Relaxed structures from a DFT study of these cases:
- an O vacancy near the interface of amorphous HfO2 on amorphous In2O3
- an O vacancy with added F near the interface of amorphous HfO2 on amorphous In2O3

They can include metastable forms and reference structures, such as a clean host or a free molecule. Learned potentials proposed many of the starting structures, and made any amorphous part.

A periodic cell (Hf40In52O158), relaxed in r2SCAN:
250
Lattice="11 0 0 0 11 0 0 0 26.2338" pbc="T T T"
O 10.902 9.497 0.024
Hf 5.395 5.541 0.224
Hf 7.736 8.212 0.234
O 5.848 9.528 0.228
O 0.021 4.55 0.256
O 9.52 7.2 0.29
O 1.089 0.836 0.548
In 9.821 0.241 0.588
O 3.785 6.576 0.625
O 7.722 0.902 0.707
In 1.7 5.753 0.793
O 2.746 3.714 0.98
O 2.792 9.669 1.143
In 5.742 0.411 1.368
In 0.754 2.915 1.363
In 4.402 8.389 1.525
O 3.787 1.297 1.578
O 8.689 9.451 1.658
O 9.911 1.979 1.835
O 6.544 7.47 1.818
In 7.961 2.904 2.002
O 5.557 4.766 2.04
In 10.669 8.426 1.974
O 1.373 7.278 2.292
In 2.151 0.167 2.463
O 6.091 2.135 2.577
In 4.183 3.17 2.64
O 0.925 4.685 2.721
O 8.278 4.72 3.098
O 0.234 10.213 3.159
O 5.659 10.219 3.18
O 1.362 1.95 3.273
In 7.479 9.107 3.321
In 6.57 5.988 3.432
O 4.211 7.65 3.503
In 10.215 5.424 3.689
O 9.726 7.508 3.673
In 10.282 1.393 3.862
O 8.244 1.952 4.008
In 2.4 6.572 3.952
O 3.428 4.628 4.159
In 6.348 0.985 4.498
O 2.732 10.571 4.508
O 4.301 2.13 4.559
In 1.523 3.642 4.574
O 10.379 3.405 4.695
O 7.005 7.623 4.657
O 7.936 10.402 4.894
In 4.361 9.153 4.976
In 0.885 9.685 5.165
O 0.941 5.632 5.283
In 8.296 3.61 5.389
O 6.401 5.05 5.366
O 2.297 8.081 5.513
O 10.719 0.516 5.69
O 9.151 5.534 5.735
In 8.91 7.581 5.67
In 4.778 3.804 5.758
In 3.215 0.985 6.065
O 6.699 2.449 6.133
O 5.145 10.9 6.063
O 1.82 2.663 6.413
O 10.391 8.904 6.479
In 9.006 10.582 6.62
O 4.728 8.114 6.825
In 10.751 4.998 6.996
In 6.104 6.399 7.073
O 4.232 5.327 7.19
In 2.835 6.96 7.243
O 7.64 7.936 7.31
O 4.227 2.442 7.399
O 9.682 3.107 7.384
In 0.326 1.617 7.493
O 1.888 10.938 7.503
In 5.984 1.361 7.738
O 1.634 5.175 8.012
O 7.446 10.831 8.026
In 5.905 9.293 8.244
O 10.176 6.541 8.322
O 10.152 0.083 8.385
In 2.933 3.654 8.464
O 7.362 5.087 8.538
In 0.304 9.226 8.598
O 1.771 7.789 8.785
O 4.657 10.984 8.894
In 8.319 7.053 9.135
O 5.948 7.38 9.169
O 1.521 2.188 9.321
In 8.697 3.422 9.268
In 2.625 0.333 9.522
O 6.61 2.34 9.526
In 0.747 6.037 9.731
O 9.543 8.83 9.736
O 10.473 4.329 9.863
In 8.636 10.778 9.958
O 4.037 4.209 10.11
In 6.04 4.486 10.086
O 6.604 9.848 10.432
O 1.301 10.029 10.453
O 9.343 1.758 10.61
In 5.594 0.725 10.735
In 0.344 2.893 11.053
O 7.839 4.192 11.227
O 7.935 7.218 11.22
In 5.715 7.872 11.205
O 3.624 1.029 11.274
O 3.59 7.382 11.28
O 1.653 4.729 11.484
O 0.463 7.143 11.464
O 5.752 5.78 11.772
In 9.676 8.237 11.842
In 2.008 8.596 11.8
In 3.655 5.357 11.937
O 8.951 10.244 12.061
O 6.74 1.032 12.385
In 8.24 2.513 12.367
O 0.976 1.616 12.703
In 7.725 5.724 12.747
O 10.207 3.681 12.822
In 3.086 2.116 12.954
In 0.242 5.501 12.969
O 4.389 3.66 13.112
O 5.81 8.71 13.149
In 10.501 0.017 13.232
O 0.174 9.065 13.293
In 7.213 10.219 13.348
O 9.509 6.76 13.428
O 3.082 9.068 13.53
O 9.257 1.559 13.97
O 7.169 3.451 14.078
O 1.524 4.011 14.234
O 4.002 6.073 14.168
O 3.651 0.989 14.585
Hf 0.11 2.669 14.58
O 6.775 5.974 14.577
O 0.803 6.496 14.737
Hf 4.485 8.101 14.704
O 8.708 9.264 14.727
Hf 5.374 4.327 14.779
In 2.221 10.422 14.822
O 0.489 0.557 15.085
Hf 10.447 8.043 15.133
O 6.896 0.383 15.151
Hf 2.422 5.522 15.524
Hf 7.935 2.244 15.584
O 9.66 3.663 15.613
O 1.19 8.847 15.748
O 6.137 8.406 15.807
O 3.574 3.86 15.91
O 3.854 9.764 16.069
Hf 4.912 0.631 16.193
O 5.898 2.635 16.22
O 9.258 6.564 16.283
O 3.332 7.209 16.317
Hf 7.153 6.848 16.418
Hf 8.092 10.114 16.516
O 9.136 0.877 16.568
O 0.88 2.451 16.579
O 5.684 5.382 16.683
O 10.066 9.449 16.928
Hf 9.395 4.759 17.279
Hf 0.088 0.754 17.379
O 8.028 3.258 17.445
O 1.736 5.078 17.368
Hf 2.276 8.53 17.411
O 6.234 10.714 17.464
O 3.662 1.186 17.616
Hf 2.56 3.131 17.631
O 7.826 8.385 17.741
O 1.55 10.426 17.866
Hf 6.233 4.019 17.981
O 7.644 5.636 18.231
O 0.659 7.507 18.16
O 4.396 3.459 18.53
O 10.604 4.457 18.777
Hf 9.914 8.625 18.812
O 8.46 10.392 18.803
O 1.498 1.675 18.933
O 10.088 1.54 19.016
Hf 6.554 9.667 19.118
O 3.178 9.032 19.23
Hf 2.924 0.149 19.376
Hf 1.208 5.832 19.384
O 5.831 7.83 19.407
O 2.128 3.894 19.618
O 3.147 6.278 19.59
O 9.063 7.184 19.896
O 4.966 10.732 19.889
Hf 0.242 2.921 20.113
O 6.13 4.478 20.071
Hf 7.141 6.402 20.232
O 10.496 9.88 20.249
Hf 8.937 0.593 20.408
Hf 4.093 3.652 20.504
O 7.202 1.784 20.568
Hf 4.03 7.653 20.567
O 0.525 7.408 20.697
O 3.66 1.693 20.778
O 7.181 10.219 21.044
O 0.298 4.912 21.173
O 1.936 10.721 21.201
O 9.582 2.475 21.308
O 8.434 5.126 21.291
Hf 5.63 0.76 21.532
O 5.493 6.65 21.583
Hf 7.455 3.471 21.808
Hf 0.856 9.082 21.767
O 3.212 4.711 21.948
Hf 9.891 6.533 21.852
O 1.098 2.451 21.964
O 7.816 7.588 21.983
O 5.381 2.841 22.127
O 2.787 8.006 22.112
O 9.32 0.106 22.346
O 10.02 8.519 22.662
O 4.26 10.895 22.708
Hf 2.481 1.047 22.806
Hf 8.048 9.548 22.876
Hf 1.317 4.437 23.007
Hf 10.238 1.755 23.25
O 6.487 4.755 23.21
O 0.55 6.408 23.286
Hf 6.599 6.758 23.449
O 6.784 0.296 23.481
O 8.214 2.744 23.473
Hf 4.445 4.39 23.583
O 6.189 8.793 23.655
O 0.814 0.553 23.772
O 2.996 2.807 23.795
O 10.73 3.633 23.93
O 9.061 6.299 23.899
O 1.169 8.983 23.866
O 4.661 6.385 24.146
Hf 2.651 7.285 24.097
O 2.545 5.22 24.426
Hf 5.047 10.287 24.529
Hf 10.477 7.857 24.726
O 3.142 0.414 24.846
O 8.601 9.04 24.805
O 3.551 8.906 24.934
O 9.364 1.097 24.979
Hf 7.434 1.768 25.078
In 9.395 4.715 25.257
O 5.483 1.142 25.533
O 4.962 3.867 25.489
O 6.874 6.586 25.551
Hf 1.811 10.076 25.588
O 1.284 7.328 25.667
In 3.526 2.232 25.862
O 7.876 3.563 26.141
